Relaxed structures from a DFT study of these cases:
- (cyclopentadienyl)tris(dimethylamido)hafnium adsorbed on a full inhibitor layer of butyl(dimethylamino)dimethylsilane (bound by SiMe2(nBu)(NMe2) + H* → SiC6H15* + C2H7N; 2.1 per nm²) on amorphous SiO2 with 4.1 OH per nm²
- the reaction O-H* + HfCp(NMe2)3 → O-Hf(C5H5)(NMe2)2* + HNMe2 (HfCp(NMe2)3 = (cyclopentadienyl)tris(dimethylamido)hafnium) at a full inhibitor layer of butyl(dimethylamino)dimethylsilane (bound by SiMe2(nBu)(NMe2) + H* → SiC6H15* + C2H7N; 2.1 per nm²) on amorphous SiO2 with 4.1 OH per nm²
- the reaction O-[C6H15Si]* + HfCp(NMe2)3 → O-Hf(C5H5)(NMe2)2* + [C6H15Si]NMe2 (HfCp(NMe2)3 = (cyclopentadienyl)tris(dimethylamido)hafnium) at a full inhibitor layer of butyl(dimethylamino)dimethylsilane (bound by SiMe2(nBu)(NMe2) + H* → SiC6H15* + C2H7N; 2.1 per nm²) on amorphous SiO2 with 4.1 OH per nm²
- (cyclopentadienyl)tris(dimethylamido)hafnium adsorbed on a full inhibitor layer of butyl(dimethylamino)dimethylsilane (bound by SiMe2(nBu)(NMe2) + H* → SiC6H15* + C2H7N; 2.1 per nm²), less one molecule per cell, on amorphous SiO2 with 4.1 OH per nm²
- the reaction O-H* + HfCp(NMe2)3 → O-Hf(C5H5)(NMe2)2* + HNMe2 (HfCp(NMe2)3 = (cyclopentadienyl)tris(dimethylamido)hafnium) at a full inhibitor layer of butyl(dimethylamino)dimethylsilane (bound by SiMe2(nBu)(NMe2) + H* → SiC6H15* + C2H7N; 2.1 per nm²), less one molecule per cell, on amorphous SiO2 with 4.1 OH per nm²
- the reaction O-[C6H15Si]* + HfCp(NMe2)3 → O-Hf(C5H5)(NMe2)2* + [C6H15Si]NMe2 (HfCp(NMe2)3 = (cyclopentadienyl)tris(dimethylamido)hafnium) at a full inhibitor layer of butyl(dimethylamino)dimethylsilane (bound by SiMe2(nBu)(NMe2) + H* → SiC6H15* + C2H7N; 2.1 per nm²), less one molecule per cell, on amorphous SiO2 with 4.1 OH per nm²

They can include metastable forms and reference structures, such as a clean host or a free molecule. Learned potentials proposed many of the starting structures, and made any amorphous part.

A slab (C23H63HfN3O60Si31), relaxed in r2SCAN+rVV10 with the first 34 atoms held:
181
Lattice="12.0481 0 0 -0.1842 12.0409 0 0 0 30" pbc="T T F"
H 6.495 8.504 6
H 1.397 2.37 6.221
H 5.891 4.253 6.189
H 11.44 11.547 6.236
O 0.269 11.591 6.618
O 0.771 2.226 6.933
O 8.161 3.645 7.092
H 10.633 4.226 7.212
Si 6.606 3.958 7.436
Si 6.571 8.685 7.449
Si 0.771 0.764 7.654
O 7.192 10.182 7.744
H 2.94 4.14 7.884
Si 9.444 3.98 8.027
O 5.941 2.668 8.148
O 7.549 7.546 8.092
O 5.076 8.57 8.086
O 2.237 0.405 8.21
O 6.488 5.182 8.481
O 9.145 0.083 8.704
O 11.695 0.874 8.784
O 9.067 5.368 8.81
O 3.884 10.753 8.875
O 9.703 2.679 8.951
Si 7.654 6.183 8.968
Si 7.948 10.878 9.001
Si 3.326 0.06 9.346
Si 10.2 1.178 9.301
Si 4.285 9.267 9.312
O 8.806 9.659 9.647
O 2.968 8.441 9.835
O 6.863 11.426 10.101
O 5.329 9.28 10.562
O 2.308 11.819 10.685
Si 3.012 4.314 9.341
O 2.97 5.904 9.52
O 4.472 1.17 9.666
Si 5.366 2.523 9.667
O 4.391 3.761 9.985
O 1.811 3.606 10.17
O 7.32 6.469 10.521
Si 2.815 7.043 10.631
O 6.565 2.644 10.78
O 10.362 1.08 10.897
Si 9.209 9.483 11.21
O 1.401 6.798 11.405
O 10.697 10.03 11.417
O 11.775 3.262 11.598
O 4.119 7.062 11.614
Si 1.347 3.34 11.702
O 9.019 7.978 11.744
Si 7.112 11.497 11.7
O 9.107 3.158 11.833
Si 10.523 2.309 11.934
Si 4.969 8.423 11.93
O 7.986 0.866 12.012
Si 7.633 2.434 11.983
Si 7.67 7.098 11.964
Si 2.033 0.328 12.13
O 8.184 10.365 12.104
O 2.031 1.956 12.225
O 0.326 11.898 12.31
O 6.413 7.985 12.518
O 1.756 4.584 12.686
Si 11.488 10.617 12.698
O 5.871 11.355 12.719
Si 1.209 6.118 12.897
O 4.006 9.3 12.88
O 7.955 5.96 13.054
O 0.434 9.413 13.102
O 2.781 11.677 13.257
O 10.786 1.758 13.415
O 7.131 2.784 13.48
H 9.439 3.922 13.549
H 5.006 5.687 13.656
O 11.831 6.009 13.672
O 1.979 7.24 13.811
O 10.408 11.167 13.798
Si 3.391 10.344 13.961
Si 1.164 8.585 14.294
H 7.93 10.247 14.255
Si 5.979 11.332 14.376
Si 10.317 0.605 14.454
H 4.93 4.142 14.509
O 9.407 4.262 14.452
Si 8.619 5.683 14.511
C 4.801 5.222 14.622
O 8.78 0.973 14.772
Si 7.432 1.887 14.834
O 6.246 0.799 14.922
H 3.749 5.41 14.858
O 9.687 6.843 14.878
O 2.273 9.607 14.876
O 7.19 10.383 14.856
O 4.584 10.767 14.946
Si 11.297 6.643 15.131
O -0.037 8.123 15.252
H 6.187 8.213 15.29
O 7.481 5.535 15.648
O 11.206 0.587 15.8
Si 5.866 5.883 15.993
H 3.157 2.791 16.133
H 7.554 3.739 16.052
H 0.669 2.471 16.17
O 7.368 2.792 16.154
C 5.756 7.723 16.165
H 4.723 8.065 16.255
H 2.459 0.481 16.528
H 10.995 1.215 16.494
O 11.601 5.872 16.485
H 2.57 7.787 16.45
H 9.911 8.576 16.541
H 10.56 3.769 16.561
H 1.957 6.133 16.646
H 1.127 4.075 16.663
H 4.93 1.05 16.892
C 1.172 3.024 16.969
H 6.308 8.091 17.034
C 2.635 2.561 17.069
C 2.283 7.023 17.185
C 2.818 1.077 17.376
H 5.53 3.884 17.357
H 9.239 4.517 17.441
C 10.025 3.762 17.506
C 5.445 4.957 17.559
H 8.437 6.612 17.589
C 9.88 8.291 17.578
C 4.266 0.735 17.697
H 9.526 2.798 17.66
H 4.374 5.132 17.72
H 3.206 6.778 17.733
H 3.149 3.141 17.843
H 4.222 11.703 17.842
H 1.808 9.544 18.048
C 9.099 7.262 18.138
N 1.273 7.5 18.096
H 2.192 0.79 18.227
H 0.084 0.403 18.442
H 10.506 1.059 18.519
Hf 11.557 6.553 18.501
H 11.301 9.724 18.492
H 4.585 1.247 18.61
Si 0.257 2.882 18.601
N 10.937 4.084 18.631
C 10.609 8.906 18.617
H 7.25 4.99 18.742
C 6.203 5.302 18.84
C 1.758 8.698 18.752
C 11.524 1.187 18.895
H 6.225 6.388 18.997
H 2.775 8.551 19.147
C 9.338 7.244 19.533
H 1.122 8.979 19.591
H 2.111 4.013 19.806
C 10.271 8.268 19.83
H 9.745 2.865 19.92
H 5.567 3.552 19.911
C 10.168 3.875 19.881
H 9.336 4.578 19.926
H 2.342 6.303 19.91
H 11.482 0.988 19.969
C 1.444 3.175 20.001
H 2.062 2.28 20.121
C 5.605 4.635 20.074
H 4.564 4.963 20.182
H 8.848 6.605 20.251
N 0.3 6.225 20.443
H 10.804 4.031 20.747
C 1.705 6.327 20.793
H 10.661 8.509 20.806
H 0.941 3.363 20.951
H 7.398 4.564 21.295
H 1.913 7.264 21.336
C 6.374 4.944 21.351
H 2.018 5.51 21.461
H 6.43 6.022 21.522
H 10.542 6.125 21.553
C 11.621 6.156 21.695
H 5.905 4.492 22.226
H 11.901 5.268 22.287
H 11.846 7.026 22.337

A slab (C15H42HfN2O60Si30), relaxed in r2SCAN+rVV10 with the first 34 atoms held:
150
Lattice="12.0481 0 0 -0.1842 12.0409 0 0 0 30" pbc="T T F"
H 6.495 8.504 6
H 1.397 2.37 6.221
H 5.891 4.253 6.189
H 11.44 11.547 6.235
O 0.269 11.591 6.618
O 0.771 2.226 6.933
O 8.161 3.645 7.092
H 10.633 4.226 7.212
Si 6.606 3.958 7.436
Si 6.571 8.685 7.449
Si 0.771 0.764 7.654
O 7.192 10.182 7.744
H 2.94 4.14 7.884
Si 9.444 3.98 8.027
O 5.941 2.668 8.148
O 7.549 7.546 8.092
O 5.076 8.57 8.086
O 2.237 0.405 8.21
O 6.488 5.182 8.481
O 9.145 0.083 8.704
O 11.695 0.874 8.784
O 9.067 5.368 8.81
O 3.884 10.753 8.875
O 9.703 2.679 8.951
Si 7.654 6.183 8.968
Si 7.948 10.878 9.001
Si 3.326 0.06 9.346
Si 10.2 1.178 9.301
Si 4.285 9.267 9.312
O 8.806 9.659 9.647
O 2.968 8.441 9.835
O 6.863 11.426 10.101
O 5.329 9.28 10.562
O 2.308 11.819 10.685
Si 3.025 4.303 9.332
O 3.015 5.897 9.476
O 4.472 1.166 9.662
Si 5.368 2.514 9.666
O 4.396 3.751 9.99
O 1.819 3.601 10.157
O 7.32 6.456 10.524
Si 2.842 7.028 10.586
O 6.557 2.622 10.782
O 10.34 1.073 10.899
Si 9.19 9.483 11.219
O 1.399 6.799 11.294
O 11.743 3.251 11.522
O 10.661 10.043 11.489
O 4.126 7.044 11.59
Si 1.309 3.318 11.67
O 9.016 7.97 11.735
Si 7.09 11.484 11.708
O 9.072 3.155 11.835
Si 10.494 2.318 11.92
Si 4.969 8.407 11.923
O 7.973 0.847 12.03
Si 7.612 2.411 11.995
Si 7.673 7.089 11.965
Si 2.004 0.296 12.134
O 8.145 10.34 12.108
O 1.983 1.933 12.218
O 0.306 11.854 12.332
O 6.406 7.962 12.515
O 1.664 4.585 12.651
O 5.842 11.352 12.725
Si 1.133 6.132 12.758
Si 11.42 10.631 12.791
O 3.99 9.264 12.878
O 7.984 5.965 13.062
O 11.665 6.151 13.347
O 0.286 9.39 13.276
O 2.728 11.614 13.267
O 10.783 1.82 13.412
H 5.067 5.552 13.425
O 7.098 2.761 13.487
H 9.33 3.85 13.608
O 1.902 7.182 13.751
O 10.368 11.246 13.877
Si 3.358 10.286 13.97
H 4.908 4.033 14.311
Si 1.116 8.502 14.346
C 4.774 5.115 14.38
H 7.976 10.36 14.427
Si 5.944 11.314 14.385
Si 10.35 0.714 14.522
O 9.322 4.219 14.501
H 3.707 5.312 14.514
Si 8.551 5.651 14.549
O 8.782 1.011 14.805
O 6.232 0.773 14.943
Si 7.406 1.876 14.853
Si 11.283 6.496 14.927
O 2.269 9.497 14.891
O 7.124 10.33 14.874
O 4.545 10.745 14.945
O 9.677 6.737 15.007
H 1.983 1.864 15.109
H 1.669 3.597 15.195
H 5.849 8.198 15.214
O 0.003 7.891 15.353
O 7.354 5.566 15.619
O 11.249 0.797 15.834
C 1.974 2.728 15.787
Si 5.693 5.812 15.837
O 11.821 5.34 15.891
H 7.397 3.757 16.044
C 5.416 7.631 16.04
H 3.004 2.894 16.131
H 4.346 7.853 16.075
H 11.804 1.567 16.152
O 7.287 2.8 16.157
N 1.057 2.501 16.909
H 5.868 8.012 16.959
H 1.588 0.463 17.109
H 9.195 3.457 17.109
H 5.286 3.771 17.071
C 5.248 4.828 17.355
H 1.326 7.153 17.364
Hf 0.17 4.287 17.498
H 4.196 5.028 17.588
C 1.531 1.379 17.71
C 9.824 3.691 17.952
H 2.536 1.574 18.109
H 9.644 5.904 18.16
C 1.839 6.768 18.247
H 2.898 7.06 18.177
H 7.183 5.222 18.266
N 1.706 5.326 18.341
H 0.859 1.189 18.547
H 10.614 1.689 18.481
C 10.065 4.971 18.508
C 6.146 5.049 18.581
C 10.581 2.749 18.682
H 6.479 2.98 19
H 5.843 5.962 19.109
H 1.423 7.278 19.13
C 6.147 3.868 19.548
C 2.344 4.826 19.543
H 2.339 3.733 19.567
C 10.974 4.817 19.585
H 3.393 5.145 19.596
C 11.293 3.441 19.689
H 5.121 3.661 19.873
H 11.363 5.608 20.207
H 11.971 3.004 20.407
H 8.08 4.253 20.446
H 1.848 5.192 20.458
C 7.044 4.096 20.756
H 6.729 4.979 21.32
H 7.026 3.243 21.437

A molecule (C8H21NSi), relaxed in r2SCAN+rVV10:
31
C8H21NSi
Si 0.601 -0.45 1.022
C -0.15 -2.161 1.115
H 0.6 -2.907 0.839
H -0.496 -2.408 2.12
H -0.994 -2.272 0.431
C 1.858 -0.256 2.402
H 1.384 -0.348 3.382
H 2.343 0.723 2.362
H 2.645 -1.013 2.343
C -1.031 0.047 -3.56
C -0.314 0.412 -2.268
C 0.758 -0.604 -1.89
C 1.521 -0.258 -0.606
H -1.791 0.785 -3.822
H -1.528 -0.923 -3.469
H -0.33 -0.021 -4.395
H -1.034 0.5 -1.449
H 0.153 1.399 -2.371
H 1.463 -0.694 -2.725
H 0.291 -1.592 -1.789
H 2.392 -0.919 -0.51
H 1.945 0.751 -0.688
C -0.408 2.115 0.933
N -0.683 0.709 1.144
C -1.808 0.508 2.033
H -1.275 2.613 0.48
H -0.177 2.646 1.869
H 0.436 2.247 0.255
H -2.033 -0.553 2.14
H -1.635 0.923 3.039
H -2.703 0.999 1.631
